Relaxed surfaces of HfCuFe2F12C2O4 (C2/c)

Miller indices refer to the conventional cell with roughly a = 12.4 Å, b = 8.1 Å, c = 14.7 Å, beta = 126.3°. A slab's termination, or an adsorbate's site, needn't be the most stable one. Unless it was free, the lattice is the bulk crystal's, which may come from another functional.

A (100) slab (12 C, 6 Cu, 72 F, 12 Fe, 6 Hf and 24 O atoms, net moment 24 μB), relaxed in r2SCAN+rVV10 with the first 84 atoms held:
132
Lattice="8.1546 0 0 0 14.6833 0 0 0 32.582" pbc="T T F"
F 8.14 1.832 11.896
F 0.017 9.181 11.942
O 5.203 1.822 12.241
O 2.948 9.21 12.274
C 4.06 1.872 12.428
C 4.096 9.219 12.44
F 1.489 6.918 12.497
F 6.87 11.473 12.54
F 6.682 14.261 12.466
O 2.915 1.916 12.622
F 1.267 4.114 12.55
O 5.246 9.224 12.611
F 1.403 11.5 12.64
F 1.232 14.157 12.642
F 6.726 4.117 12.653
F 6.941 6.808 12.675
F 3.813 5.389 12.949
F 4.334 12.771 12.938
Hf 2.037 5.487 13.799
Cu 6.126 5.495 13.802
Cu 2.049 12.847 13.783
Hf 6.115 12.856 13.786
F 0.256 5.571 14.648
F 7.89 12.953 14.636
F 5.309 4.186 14.943
F 5.48 6.843 14.945
F 2.864 11.535 14.91
F 2.648 14.225 14.932
O 6.992 1.744 14.963
F 2.793 6.869 15.046
O 1.168 9.119 14.974
F 5.345 14.228 15.035
F 2.605 4.081 15.119
C 0.019 9.124 15.146
F 5.566 11.425 15.088
C 8.137 1.787 15.157
O 1.126 1.837 15.344
O 7.026 9.133 15.311
F 4.094 9.162 15.643
F 4.063 1.828 15.689
Fe 4.085 3.663 16.304
Fe 4.277 7.335 16.291
Fe 4.085 11.006 16.278
Fe 3.864 14.676 16.291
F 4.094 5.508 16.939
F 4.063 12.842 16.893
O 1.126 12.833 17.238
O 7.026 5.537 17.271
C 0.019 5.546 17.436
C 8.137 12.882 17.425
F 5.345 0.441 17.547
F 5.566 3.245 17.493
F 2.793 7.8 17.536
F 2.605 10.588 17.463
F 2.648 0.444 17.65
O 1.168 5.55 17.607
F 5.48 7.827 17.636
F 5.309 10.484 17.639
O 6.992 12.926 17.619
F 2.864 3.135 17.672
F 7.89 1.716 17.946
F 0.256 9.098 17.934
Cu 2.049 1.822 18.799
Hf 6.115 1.814 18.796
Hf 2.037 9.183 18.783
Cu 6.126 9.174 18.78
F 4.334 1.898 19.644
F 3.813 9.28 19.633
F 1.232 0.513 19.94
F 1.403 3.17 19.942
F 6.941 7.862 19.907
F 6.726 10.552 19.929
F 6.87 3.196 20.042
O 5.246 5.446 19.971
F 1.267 10.555 20.032
O 2.915 12.754 19.96
F 6.682 0.408 20.116
C 4.096 5.451 20.142
F 1.489 7.752 20.085
C 4.06 12.798 20.154
O 2.948 5.459 20.308
O 5.203 12.847 20.341
F 0.017 5.488 20.64
F 8.14 12.838 20.686
F 5.253 10.546 7.545
F 6.761 8.252 7.582
Hf 5.742 9.246 8.829
F 4.061 8.041 8.901
O 6.589 0.298 9.837
F 7.083 3.197 9.836
Cu 2.702 9.088 9.796
F 1.265 0.496 9.942
F 6.993 10.475 9.861
C 5.452 0.059 9.989
F 1.289 7.855 9.955
F 4.235 10.164 10.036
F 1.528 10.526 10.074
O 4.332 14.509 10.111
F 6.599 7.891 10.228
O 3.559 3.814 10.295
C 4.366 4.651 10.318
O 5.167 5.488 10.339
F 0.075 5.501 10.711
F 8.136 12.809 10.657
Fe 0.154 0.021 11.227
Fe 7.922 3.66 11.316
Fe 8.1 7.346 11.266
Fe 0.17 11.005 11.283
Fe 0.17 3.665 21.299
Fe 8.1 7.323 21.316
Fe 7.922 11.01 21.266
Fe 0.154 14.648 21.355
F 8.136 1.861 21.925
F 0.075 9.168 21.871
O 5.167 9.181 22.243
C 4.366 10.019 22.264
O 3.559 10.855 22.287
F 6.599 6.779 22.354
O 4.332 0.16 22.471
F 1.528 4.144 22.508
F 4.235 4.506 22.546
F 1.289 6.815 22.627
F 1.265 14.174 22.64
C 5.452 14.61 22.593
F 6.993 4.194 22.721
F 7.083 11.472 22.746
O 6.589 14.371 22.744
Cu 2.702 5.582 22.786
F 4.061 6.628 23.681
Hf 5.742 5.423 23.753
F 5.253 4.123 25.037
F 6.761 6.417 25

A (110) slab (8 C, 4 Cu, 48 F, 8 Fe, 4 Hf and 16 O atoms, net moment 16 μB), relaxed in r2SCAN+rVV10 with the first 37 atoms held:
88
Lattice="7.4219 0 0 -0.1549 12.759 0 0 0 28.1545" pbc="T T F"
F 3.367 1.824 11.999
F 0.871 5.834 12.007
F 4.549 12.179 12.002
Fe 6.871 4.533 12.234
F 5.511 5.826 12.151
F 1.886 12.13 12.191
F 6.947 8.105 12.332
Hf 1.471 1.286 12.394
Fe 5.185 1.27 12.397
Fe 1.378 7.658 12.414
Cu 5.09 7.652 12.413
F 3.225 7.207 12.501
F 0.886 3.199 12.587
F 4.633 9.463 12.635
Fe 3.309 10.783 12.553
F 7.006 0.714 12.792
F 5.667 3.107 12.768
F 1.868 9.502 12.822
O 2.928 4.566 13.818
O 6.369 11.11 14.064
F 4.682 0.954 14.205
F 7.06 4.941 14.175
F 1.922 1.142 14.307
F 1.184 7.287 14.313
F 3.308 11.35 14.336
F 5.814 7.327 14.718
C 3.448 4.32 14.828
C 7.107 10.679 14.849
O 3.27 8.737 15.303
O 6.829 2.542 15.497
Hf 7.322 6.371 15.561
O 0.429 10.25 15.631
Cu 3.56 12.758 15.56
O 3.975 4.077 15.832
C 0.145 2.071 16.261
C 3.794 8.448 16.297
F 1.4 5.405 16.399
O 6.164 8.285 7.798
F 3.178 7.322 8.018
O 1.756 12.292 7.957
F 4.026 10.206 8.147
O 6.707 0.778 8.214
O 0.737 3.404 8.176
C 6.672 7.406 8.351
F 1.357 9.467 8.526
C 2.733 12.632 8.478
C 1.528 4.113 8.698
C 6.505 12.464 8.72
O 7.171 6.498 8.887
O 3.849 0.273 8.998
O 2.325 4.766 9.195
Hf 3.081 8.865 9.156
O 6.468 11.433 9.207
Cu 6.873 2.39 9.391
F 4.556 8.076 10.341
F 1.089 1.444 10.434
F 6.843 3.99 10.409
F 5.685 1.56 10.583
F 1.73 7.964 10.583
F 3.077 10.392 10.677
F 3.889 1.585 16.637
F 6.031 5.358 16.794
F 5.304 11.824 16.775
F 2.563 11.888 16.886
O 0.884 1.631 17.037
F 0.003 7.725 17.008
O 4.32 8.141 17.287
F 0.264 11.992 18.173
F 1.628 9.556 18.264
Fe 3.915 1.932 18.437
F 2.572 3.247 18.649
Cu 2.071 5.061 18.62
F 6.384 9.607 18.627
Fe 5.796 5.149 18.66
F 3.943 5.523 18.728
Fe 2.07 11.425 18.709
Hf 5.806 11.531 18.706
F 5.424 0.794 18.755
F 5.232 3.325 18.838
F 0.184 4.574 18.841
F 1.645 6.836 18.868
Fe 0.378 8.266 18.983
F 3.926 10.85 18.954
F 2.843 0.583 19.115
F 6.292 6.821 19.268
F 1.57 11.267 20.393
F 6.019 11.798 20.567
F 0.469 8.524 20.714

A (001) slab (8 C, 4 Cu, 48 F, 8 Fe, 4 Hf and 16 O atoms, net moment 16 μB), relaxed in r2SCAN+rVV10 with the first 34 atoms held:
88
Lattice="7.4219 0 0 -1.5378 13.6277 0 0 0 26.8941" pbc="T T F"
F 0.032 6.663 11.268
F 2.974 13.477 11.268
Hf 5.784 1.365 11.619
Fe -0.16 4.765 11.633
Cu 3.553 4.763 11.627
Hf 1.304 8.179 11.619
Cu -0.927 11.577 11.627
Fe 2.782 11.579 11.633
F 7.068 2.865 12
F 5.409 5.008 12.017
F 2.588 9.679 12
F 0.929 11.822 12.017
F 4.276 2.505 12.19
F -0.204 9.318 12.19
F 3.095 5.236 13.39
F 6.037 12.049 13.39
F 6.044 0.632 13.471
F 0.33 5.077 13.496
F 1.564 7.445 13.471
F 3.272 11.891 13.496
O 1.732 2.49 13.715
O 4.674 9.304 13.715
C 2.256 1.46 13.821
C 5.198 8.274 13.821
O 2.774 0.426 13.926
O 5.716 7.24 13.926
Fe 1.771 5.806 14.584
Fe 4.713 12.619 14.584
O 6.313 2.752 15.242
O 1.833 9.566 15.242
C 5.569 3.638 15.347
C 1.089 10.452 15.347
O 4.831 4.527 15.452
O 0.351 11.341 15.452
O 2.53 10.803 7.191
F 5.321 2.958 7.267
F -0.063 9.987 7.332
C 3.622 11.161 7.42
O 4.694 11.527 7.618
O 1.757 4.097 7.749
O 0.643 12.757 7.979
O 0.455 0.674 8.148
F 5.22 5.689 8.054
C -0.236 13.53 8.074
C 1.689 5.172 8.18
O 1.613 6.253 8.599
O 3.84 8.669 8.569
Fe 5.343 4.015 8.684
Fe 0.844 10.597 8.704
C 4.724 8.381 9.269
F 1.112 8.984 9.727
F 5.587 2.098 9.795
F 6.883 4.402 9.786
F -0.556 11.188 9.81
F 2.294 11.333 9.765
F 3.859 4.184 9.862
O 5.607 8.133 9.976
F 7.283 0.148 11.122
F 2.865 7.119 11.093
F 4.619 11.264 11.232
F 1.687 4.523 11.258
F 0.302 0.023 15.504
F 3.148 6.717 15.624
F 1.783 4.283 15.669
F 0.504 6.683 15.783
F 4.714 11.213 15.786
F 3.556 13.591 15.863
F 4.44 8.767 16.839
Cu 5.584 10.202 17.127
F 5.69 6.414 17.153
Fe 0.794 0.132 17.276
F 1.317 1.972 17.336
F 3.935 2.193 17.36
Cu 2.392 3.573 17.364
F 1.102 13.357 17.447
Fe 3.819 6.988 17.466
F -0.463 8.939 17.553
F -1.108 11.945 17.724
F 3.372 5.086 17.773
Hf 0.091 6.907 17.844
F 1.969 7.62 17.835
Hf 4.569 0.298 17.884
F 0.697 5.036 18
F 6.58 0.717 18.077
F 3.419 12.062 18.123
F 4.252 7.353 19.145
F 4.196 0.7 19.691
F -0.226 7.076 19.692
